Relaxed surfaces of Ta3C2S2 (R-3m)

Miller indices refer to the conventional cell with roughly a = 3.2 Å, c = 33.1 Å. A slab's termination, or an adsorbate's site, needn't be the most stable one. Unless it was free, the lattice is the bulk crystal's, which may come from another functional.

A (0001) slab (2 C, 2 S and 3 Ta atoms), relaxed in r2SCAN+rVV10:
7
Lattice="3.184 0 0 -1.592 2.7575 0 0 0 23.2708" pbc="T T F"
S 0 0 7.45
Ta 1.592 0.919 9.088
C 0 0 10.375
Ta 0 1.838 11.635
C 1.592 0.919 12.896
Ta 0 0 14.183
S 1.592 0.919 15.821
